Relaxed structures: Fm-3m BaTe(100) on Fm-3m SrO(100)

1 cell of BaTe(100) on 2 of SrO(100), with [01-1] along [001]; the film is strained by +3.7% and +3.7% in the plane and −0.9% along its normal. The learned potential PET-MAD placed the film on the substrate, for up to three pairs of terminations. DFT then relaxed up to 6 Å on each side of the interface, with the rest of the substrate held and the rest of the film rigid, and the same atoms of each slab alone.

The interface (6 Ba, 14 O, 14 Sr and 6 Te atoms), relaxed in r2SCAN+rVV10:
40
Lattice="3.6408 3.6408 0 -3.6408 3.6408 0 0 0 50.4" pbc="T T F"
Sr 0 0 7.26
Sr 0 3.641 7.26
O -1.822 5.457 7.331
O 1.819 5.457 7.331
O -0.001 0.001 9.812
Sr -1.82 1.822 9.81
Sr 1.821 1.822 9.81
O -0.001 3.642 9.812
Sr 0 0 12.392
O -1.82 1.82 12.392
O 1.82 1.82 12.392
Sr 0 3.641 12.392
O 0 0 14.966
Sr -1.82 1.82 14.966
Sr 1.82 1.82 14.966
O 0 3.641 14.966
Sr 0 0 17.541
O -1.82 1.82 17.541
O 1.82 1.82 17.541
Sr 0 3.641 17.541
Sr -1.819 1.821 20.079
O -3.64 3.641 20.142
O 0.002 3.64 20.142
Sr -1.818 5.461 20.123
O -1.82 1.822 22.406
Sr -3.638 3.64 22.726
Sr 0.004 3.64 22.726
O -1.817 5.46 23.04
Te -1.808 1.81 25.744
Ba -1.811 5.454 25.783
Ba -1.804 1.809 29.269
Te -1.804 5.45 29.272
Te -1.803 1.81 32.749
Ba -1.803 5.45 32.749
Ba -1.803 1.81 36.227
Te -1.803 5.45 36.227
Te -1.804 1.811 39.699
Ba -1.797 5.454 39.721
Ba -1.8 1.81 43.083
Te -1.801 5.452 43.165

The strained slab of Fm-3m BaTe(100) alone (6 Ba and 6 Te atoms), relaxed in r2SCAN+rVV10:
12
Lattice="3.6408 3.6408 0 -3.6408 3.6408 0 0 0 30.72" pbc="T T F"
Te -1.802 1.81 6.682
Ba -1.802 5.45 6.763
Ba -1.802 1.806 10.126
Te -1.803 5.452 10.147
Te -1.802 1.81 13.622
Ba -1.802 5.451 13.622
Ba -1.802 1.81 17.1
Te -1.802 5.451 17.1
Te -1.803 1.812 20.572
Ba -1.796 5.455 20.595
Ba -1.799 1.81 23.956
Te -1.8 5.452 24.038
